Relaxed structures: Im-3m Cr(110) on Im-3m Fe(110)

1 cell of Cr(110) on 2 of Fe(110), with [001] along [001]; the film is strained by −3.2% and −3.2% in the plane and +3.6% along its normal. The learned potential PET-MAD placed the film on the substrate, for up to three pairs of terminations. DFT then relaxed up to 6 Å on each side of the interface, with the rest of the substrate held and the rest of the film rigid, and the same atoms of each slab alone.

The strained slab of Im-3m Cr(110) alone (Cr12), relaxed in r2SCAN+rVV10:
12
Lattice="1.6483 2.3311 0 -3.2966 2.3311 0 0 0 24" pbc="T T F"
Cr 0.815 1.167 6.729
Cr -0.009 3.498 6.729
Cr -0.833 2.333 8.849
Cr 1.639 2.333 8.849
Cr 0.815 1.167 10.963
Cr -0.009 3.498 10.963
Cr -0.833 2.333 13.08
Cr 1.639 2.333 13.08
Cr 0.815 1.167 15.242
Cr -0.009 3.498 15.242
Cr -0.833 2.333 17.403
Cr 1.639 2.333 17.403
